Relaxed surfaces of InBi2Mn3O11 (Pn-3)

Miller indices refer to the conventional cell with roughly a = 9.0 Å. A slab's termination, or an adsorbate's site, needn't be the most stable one. Unless it was free, the lattice is the bulk crystal's, which may come from another functional.

A (111) slab with O added as an adsorbate (16 Bi, 8 In, 24 Mn and 89 O atoms, net moment 64 μB), relaxed in RPBE with the first 100 atoms held:
137
Lattice="12.9804 0 0 6.4902 11.2413 0 0 0 25.8393" pbc="T T F"
O 5.316 1.191 5.716
O 9.291 4.008 5.716
O 4.864 6.042 5.716
O 0 0 6.057
O 15.248 6.006 6.853
O 10.558 6.275 6.853
O 13.135 10.202 6.853
Mn 5.554 0.259 6.989
Mn 9.979 4.68 6.989
Mn 3.938 6.302 6.989
Bi 13.194 2.1 7.085
Bi 8.202 10.006 7.085
Bi 17.545 10.376 7.085
O 9.051 0.288 7.657
O 2.214 3.259 7.657
O 8.206 7.695 7.657
O 11.069 3.638 7.88
O 17.275 7.767 7.88
O 10.596 11.077 7.88
Bi 6.49 3.747 8.142
O 6.527 1.043 8.22
O 4.13 5.067 8.22
O 8.814 5.131 8.22
O 1.476 0.734 8.262
O 11.607 0.911 8.262
O 6.388 9.596 8.262
Mn 15.118 4.929 8.492
O 13.272 5.265 8.453
Mn 9.69 6.926 8.492
O 10.904 8.356 8.453
O 14.765 8.861 8.453
Mn 14.133 10.628 8.492
In 12.98 7.494 9.125
In 9.74 1.717 9.204
In 3.107 1.948 9.204
In 6.623 7.576 9.204
Mn 11.979 4.373 9.542
Mn 16.184 8.187 9.542
Mn 10.778 9.922 9.542
O 12.99 2.761 9.584
O 7.885 2.906 9.615
O 5.064 2.959 9.615
O 6.521 5.376 9.615
O 8.876 9.853 9.584
O 17.075 9.869 9.584
O 11.118 6.061 9.651
O 15.153 6.598 9.651
O 12.67 9.824 9.651
Bi 0 0 9.924
O 8.339 0.081 10.157
O 2.391 3.979 10.157
O 8.741 7.181 10.157
O 4.21 0.415 10.497
O 10.516 3.439 10.497
O 4.744 7.388 10.497
O 10.766 0.859 11.013
O 1.851 1.488 11.013
O 6.853 8.894 11.013
Bi 6.327 1.664 11.083
Bi 8.376 4.647 11.083
O 12.917 4.768 11.12
Bi 4.768 4.93 11.083
O 15.373 8.802 11.12
O 10.651 8.912 11.12
Mn 13.946 3.185 11.168
Mn 8.766 8.813 11.168
Mn 16.229 10.485 11.168
O 12.98 7.494 11.374
O 6.49 3.747 11.965
Mn 3.241 0.757 12.171
O 8.819 2.329 12.219
O 4.098 2.439 12.219
Mn 10.704 2.429 12.171
O 6.554 6.473 12.219
Mn 5.525 8.056 12.171
O 12.617 2.347 12.326
Bi 14.703 6.311 12.256
Bi 11.094 6.594 12.256
Bi 13.144 9.578 12.256
O 17.619 9.753 12.326
O 8.705 10.382 12.326
O 14.726 3.853 12.842
O 8.954 7.803 12.842
O 15.261 10.827 12.842
O 10.73 4.061 13.183
O 17.079 7.262 13.183
O 11.132 11.16 13.183
Bi 0 0 13.416
O 6.8 1.417 13.689
O 4.317 4.644 13.689
O 8.353 5.181 13.689
O 12.95 5.865 13.725
O 11.585 8.335 13.725
O 14.406 8.282 13.725
Mn 8.692 1.319 13.798
O 2.395 1.372 13.756
O 10.594 1.388 13.756
Mn 3.286 3.054 13.798
Mn 7.492 6.868 13.798
O 6.481 8.481 13.756
In 12.836 3.686 14.125
In 9.756 9.532 14.127
In 6.487 3.74 14.213
In 16.35 9.309 14.175
Mn 5.345 0.622 14.837
Mn 9.772 4.31 14.842
Mn 4.369 6.312 14.838
O 4.71 2.389 14.887
O 8.562 2.883 14.884
O 6.202 5.964 14.88
O 13.087 1.66 15.073
O 10.627 6.096 15.114
O 15.34 6.182 15.149
O 12.874 10.199 15.081
O 7.877 10.325 15.078
O 18.008 10.51 15.083
Bi 13.034 7.524 15.248
O 8.886 0.15 15.436
O 2.219 3.48 15.47
O 8.382 7.58 15.477
O 11.257 3.549 15.682
O 17.31 7.965 15.666
O 10.423 10.973 15.687
Bi 1.933 0.87 16.248
Bi 11.277 1.245 16.248
Mn 9.483 6.547 16.344
Bi 6.29 9.15 16.262
Mn 13.923 10.883 16.298
O 6.417 1.014 16.437
Mn 15.553 4.938 16.356
O 8.899 4.961 16.496
O 4.238 5.223 16.488
O 14.707 9.015 16.804
O 0.01 0.013 17.283
O 14.65 5.177 17.648
O 10.192 7.211 17.61
O 14.049 9.882 17.725

A (111) slab with O added as an adsorbate (16 Bi, 8 In, 24 Mn and 89 O atoms, net moment 64 μB), relaxed in RPBE with the first 100 atoms held:
137
Lattice="12.9804 0 0 6.4902 11.2413 0 0 0 25.8393" pbc="T T F"
O 5.316 1.191 5.716
O 9.291 4.008 5.716
O 4.864 6.042 5.716
O 0 0 6.057
O 15.248 6.006 6.853
O 10.558 6.275 6.853
O 13.135 10.202 6.853
Mn 5.554 0.259 6.989
Mn 9.979 4.68 6.989
Mn 3.938 6.302 6.989
Bi 13.194 2.1 7.085
Bi 8.202 10.006 7.085
Bi 17.545 10.376 7.085
O 9.051 0.288 7.657
O 2.214 3.259 7.657
O 8.206 7.695 7.657
O 11.069 3.638 7.88
O 17.275 7.767 7.88
O 10.596 11.077 7.88
Bi 6.49 3.747 8.142
O 6.527 1.043 8.22
O 4.13 5.067 8.22
O 8.814 5.131 8.22
O 1.476 0.734 8.262
O 11.607 0.911 8.262
O 6.388 9.596 8.262
Mn 15.118 4.929 8.492
O 13.272 5.265 8.453
Mn 9.69 6.926 8.492
O 10.904 8.356 8.453
O 14.765 8.861 8.453
Mn 14.133 10.628 8.492
In 12.98 7.494 9.125
In 9.74 1.717 9.204
In 3.107 1.948 9.204
In 6.623 7.576 9.204
Mn 11.979 4.373 9.542
Mn 16.184 8.187 9.542
Mn 10.778 9.922 9.542
O 12.99 2.761 9.584
O 7.885 2.906 9.615
O 5.064 2.959 9.615
O 6.521 5.376 9.615
O 8.876 9.853 9.584
O 17.075 9.869 9.584
O 11.118 6.061 9.651
O 15.153 6.598 9.651
O 12.67 9.824 9.651
Bi 0 0 9.924
O 8.339 0.081 10.157
O 2.391 3.979 10.157
O 8.741 7.181 10.157
O 4.21 0.415 10.497
O 10.516 3.439 10.497
O 4.744 7.388 10.497
O 10.766 0.859 11.013
O 1.851 1.488 11.013
O 6.853 8.894 11.013
Bi 6.327 1.664 11.083
Bi 8.376 4.647 11.083
O 12.917 4.768 11.12
Bi 4.768 4.93 11.083
O 15.373 8.802 11.12
O 10.651 8.912 11.12
Mn 13.946 3.185 11.168
Mn 8.766 8.813 11.168
Mn 16.229 10.485 11.168
O 12.98 7.494 11.374
O 6.49 3.747 11.965
Mn 3.241 0.757 12.171
O 8.819 2.329 12.219
O 4.098 2.439 12.219
Mn 10.704 2.429 12.171
O 6.554 6.473 12.219
Mn 5.525 8.056 12.171
O 12.617 2.347 12.326
Bi 14.703 6.311 12.256
Bi 11.094 6.594 12.256
Bi 13.144 9.578 12.256
O 17.619 9.753 12.326
O 8.705 10.382 12.326
O 14.726 3.853 12.842
O 8.954 7.803 12.842
O 15.261 10.827 12.842
O 10.73 4.061 13.183
O 17.079 7.262 13.183
O 11.132 11.16 13.183
Bi 0 0 13.416
O 6.8 1.417 13.689
O 4.317 4.644 13.689
O 8.353 5.181 13.689
O 12.95 5.865 13.725
O 11.585 8.335 13.725
O 14.406 8.282 13.725
Mn 8.692 1.319 13.798
O 2.395 1.372 13.756
O 10.594 1.388 13.756
Mn 3.286 3.054 13.798
Mn 7.492 6.868 13.798
O 6.481 8.481 13.756
In 12.888 3.664 14.137
In 16.344 9.329 14.137
In 9.71 9.49 14.137
In 6.49 3.747 14.218
Mn 5.401 0.6 14.828
Mn 9.76 4.378 14.828
Mn 4.309 6.264 14.828
O 4.677 2.356 14.901
O 8.601 2.872 14.901
O 6.192 6.013 14.901
O 13.038 1.616 15.121
O 10.618 6.128 15.09
O 15.345 6.132 15.09
O 12.978 10.223 15.09
O 7.861 10.384 15.121
O 18.042 10.483 15.121
Bi 12.98 7.494 15.192
O 8.921 0.147 15.427
O 2.157 3.442 15.427
O 8.392 7.652 15.427
O 11.26 3.594 15.672
O 17.218 7.954 15.672
O 10.463 10.934 15.672
Bi 2.2 0.964 16.034
Bi 11.045 1.423 16.034
Bi 6.225 8.854 16.034
Mn 15.519 4.913 16.373
Mn 9.476 6.586 16.373
Mn 13.946 10.983 16.373
O 6.354 1.056 16.46
O 8.889 4.975 16.46
O 4.228 5.21 16.46
O 14.604 5.153 17.657
O 10.141 7.259 17.657
O 14.196 10.071 17.657
O 0 0 17.851
O 0 0 19.13

A (111) slab with Cl added as an adsorbate (16 Bi, 1 Cl, 8 In, 24 Mn and 88 O atoms, net moment 63 μB), relaxed in RPBE with the first 100 atoms held:
137
Lattice="12.9804 0 0 6.4902 11.2413 0 0 0 25.8393" pbc="T T F"
O 5.316 1.191 5.716
O 9.291 4.008 5.716
O 4.864 6.042 5.716
O 0 0 6.057
O 15.248 6.006 6.853
O 10.558 6.275 6.853
O 13.135 10.202 6.853
Mn 5.554 0.259 6.989
Mn 9.979 4.68 6.989
Mn 3.938 6.302 6.989
Bi 13.194 2.1 7.085
Bi 8.202 10.006 7.085
Bi 17.545 10.376 7.085
O 9.051 0.288 7.657
O 2.214 3.259 7.657
O 8.206 7.695 7.657
O 11.069 3.638 7.88
O 17.275 7.767 7.88
O 10.596 11.077 7.88
Bi 6.49 3.747 8.142
O 6.527 1.043 8.22
O 4.13 5.067 8.22
O 8.814 5.131 8.22
O 1.476 0.734 8.262
O 11.607 0.911 8.262
O 6.388 9.596 8.262
Mn 15.118 4.929 8.492
O 13.272 5.265 8.453
Mn 9.69 6.926 8.492
O 10.904 8.356 8.453
O 14.765 8.861 8.453
Mn 14.133 10.628 8.492
In 12.98 7.494 9.125
In 9.74 1.717 9.204
In 3.107 1.948 9.204
In 6.623 7.576 9.204
Mn 11.979 4.373 9.542
Mn 16.184 8.187 9.542
Mn 10.778 9.922 9.542
O 12.99 2.761 9.584
O 7.885 2.906 9.615
O 5.064 2.959 9.615
O 6.521 5.376 9.615
O 8.876 9.853 9.584
O 17.075 9.869 9.584
O 11.118 6.061 9.651
O 15.153 6.598 9.651
O 12.67 9.824 9.651
Bi 0 0 9.924
O 8.339 0.081 10.157
O 2.391 3.979 10.157
O 8.741 7.181 10.157
O 4.21 0.415 10.497
O 10.516 3.439 10.497
O 4.744 7.388 10.497
O 10.766 0.859 11.013
O 1.851 1.488 11.013
O 6.853 8.894 11.013
Bi 6.327 1.664 11.083
Bi 8.376 4.647 11.083
O 12.917 4.768 11.12
Bi 4.768 4.93 11.083
O 15.373 8.802 11.12
O 10.651 8.912 11.12
Mn 13.946 3.185 11.168
Mn 8.766 8.813 11.168
Mn 16.229 10.485 11.168
O 12.98 7.494 11.374
O 6.49 3.747 11.965
Mn 3.241 0.757 12.171
O 8.819 2.329 12.219
O 4.098 2.439 12.219
Mn 10.704 2.429 12.171
O 6.554 6.473 12.219
Mn 5.525 8.056 12.171
O 12.617 2.347 12.326
Bi 14.703 6.311 12.256
Bi 11.094 6.594 12.256
Bi 13.144 9.578 12.256
O 17.619 9.753 12.326
O 8.705 10.382 12.326
O 14.726 3.853 12.842
O 8.954 7.803 12.842
O 15.261 10.827 12.842
O 10.73 4.061 13.183
O 17.079 7.262 13.183
O 11.132 11.16 13.183
Bi 0 0 13.416
O 6.8 1.417 13.689
O 4.317 4.644 13.689
O 8.353 5.181 13.689
O 12.95 5.865 13.725
O 11.585 8.335 13.725
O 14.406 8.282 13.725
Mn 8.692 1.319 13.798
O 2.395 1.372 13.756
O 10.594 1.388 13.756
Mn 3.286 3.054 13.798
Mn 7.492 6.868 13.798
O 6.481 8.481 13.756
In 16.379 9.277 14.131
In 9.714 9.556 14.143
In 12.858 3.617 14.158
In 6.49 3.748 14.205
Mn 5.326 0.632 14.836
Mn 9.786 4.304 14.831
Mn 4.365 6.313 14.844
O 4.721 2.393 14.881
O 8.571 2.885 14.882
O 6.197 5.97 14.885
O 13.045 1.623 15.075
O 10.647 6.116 15.106
O 15.33 6.183 15.149
O 12.94 10.189 15.136
O 17.973 10.482 15.073
Bi 12.976 7.493 15.19
O 7.853 10.304 15.162
O 8.84 0.177 15.468
O 2.224 3.499 15.477
O 8.392 7.553 15.495
O 11.258 3.599 15.683
O 17.245 7.953 15.688
O 10.443 10.967 15.669
Bi 11.261 1.237 16.23
Mn 15.537 4.938 16.338
Mn 9.501 6.532 16.339
Bi 6.254 9.171 16.346
Mn 13.901 10.985 16.344
O 6.341 1.046 16.49
O 8.911 4.958 16.487
O 4.22 5.213 16.484
Bi 1.978 0.578 16.66
O 19.272 11.231 17.329
O 14.643 5.201 17.629
O 10.251 7.128 17.603
O 14.132 10.064 17.621
Cl 8.925 9.999 18.401

A (111) slab (16 Bi, 8 In, 24 Mn and 88 O atoms, net moment 64 μB), relaxed in RPBE with the first 100 atoms held:
136
Lattice="12.9804 0 0 6.4902 11.2413 0 0 0 25.8393" pbc="T T F"
O 5.316 1.191 5.716
O 9.291 4.008 5.716
O 4.864 6.042 5.716
O 0 0 6.057
O 15.248 6.006 6.853
O 10.558 6.275 6.853
O 13.135 10.202 6.853
Mn 5.554 0.259 6.989
Mn 9.979 4.68 6.989
Mn 3.938 6.302 6.989
Bi 13.194 2.1 7.085
Bi 8.202 10.006 7.085
Bi 17.545 10.376 7.085
O 9.051 0.288 7.657
O 2.214 3.259 7.657
O 8.206 7.695 7.657
O 11.069 3.638 7.88
O 17.275 7.767 7.88
O 10.596 11.077 7.88
Bi 6.49 3.747 8.142
O 6.527 1.043 8.22
O 4.13 5.067 8.22
O 8.814 5.131 8.22
O 1.476 0.734 8.262
O 11.607 0.911 8.262
O 6.388 9.596 8.262
Mn 15.118 4.929 8.492
O 13.272 5.265 8.453
Mn 9.69 6.926 8.492
O 10.904 8.356 8.453
O 14.765 8.861 8.453
Mn 14.133 10.628 8.492
In 12.98 7.494 9.125
In 9.74 1.717 9.204
In 3.107 1.948 9.204
In 6.623 7.576 9.204
Mn 11.979 4.373 9.542
Mn 16.184 8.187 9.542
Mn 10.778 9.922 9.542
O 12.99 2.761 9.584
O 7.885 2.906 9.615
O 5.064 2.959 9.615
O 6.521 5.376 9.615
O 8.876 9.853 9.584
O 17.075 9.869 9.584
O 11.118 6.061 9.651
O 15.153 6.598 9.651
O 12.67 9.824 9.651
Bi 0 0 9.924
O 8.339 0.081 10.157
O 2.391 3.979 10.157
O 8.741 7.181 10.157
O 4.21 0.415 10.497
O 10.516 3.439 10.497
O 4.744 7.388 10.497
O 10.766 0.859 11.013
O 1.851 1.488 11.013
O 6.853 8.894 11.013
Bi 6.327 1.664 11.083
Bi 8.376 4.647 11.083
O 12.917 4.768 11.12
Bi 4.768 4.93 11.083
O 15.373 8.802 11.12
O 10.651 8.912 11.12
Mn 13.946 3.185 11.168
Mn 8.766 8.813 11.168
Mn 16.229 10.485 11.168
O 12.98 7.494 11.374
O 6.49 3.747 11.965
Mn 3.241 0.757 12.171
O 8.819 2.329 12.219
O 4.098 2.439 12.219
Mn 10.704 2.429 12.171
O 6.554 6.473 12.219
Mn 5.525 8.056 12.171
O 12.617 2.347 12.326
Bi 14.703 6.311 12.256
Bi 11.094 6.594 12.256
Bi 13.144 9.578 12.256
O 17.619 9.753 12.326
O 8.705 10.382 12.326
O 14.726 3.853 12.842
O 8.954 7.803 12.842
O 15.261 10.827 12.842
O 10.73 4.061 13.183
O 17.079 7.262 13.183
O 11.132 11.16 13.183
Bi 0 0 13.416
O 6.8 1.417 13.689
O 4.317 4.644 13.689
O 8.353 5.181 13.689
O 12.95 5.865 13.725
O 11.585 8.335 13.725
O 14.406 8.282 13.725
Mn 8.692 1.319 13.798
O 2.395 1.372 13.756
O 10.594 1.388 13.756
Mn 3.286 3.054 13.798
Mn 7.492 6.868 13.798
O 6.481 8.481 13.756
In 12.848 3.665 14.135
In 16.363 9.293 14.135
In 9.731 9.526 14.136
In 6.489 3.745 14.212
Mn 5.336 0.615 14.849
Mn 9.779 4.315 14.846
Mn 4.354 6.312 14.848
O 4.706 2.382 14.886
O 8.567 2.885 14.886
O 6.198 5.976 14.887
O 13.083 1.645 15.078
O 10.654 6.11 15.118
O 15.342 6.173 15.122
O 12.945 10.2 15.125
O 7.862 10.328 15.076
O 17.994 10.508 15.08
Bi 12.98 7.495 15.197
O 8.875 0.167 15.459
O 2.195 3.475 15.459
O 8.4 7.602 15.46
O 11.264 3.546 15.681
O 17.257 7.982 15.683
O 10.419 10.954 15.682
Bi 11.264 1.238 16.249
Bi 1.916 0.86 16.262
Mn 9.491 6.56 16.349
Bi 6.275 9.136 16.251
Mn 15.534 4.938 16.35
Mn 13.918 10.987 16.354
O 6.334 1.044 16.486
O 8.91 4.966 16.486
O 4.224 5.233 16.486
O 0.005 0 17.284
O 14.61 5.197 17.625
O 10.181 7.231 17.622
O 14.162 10.064 17.632
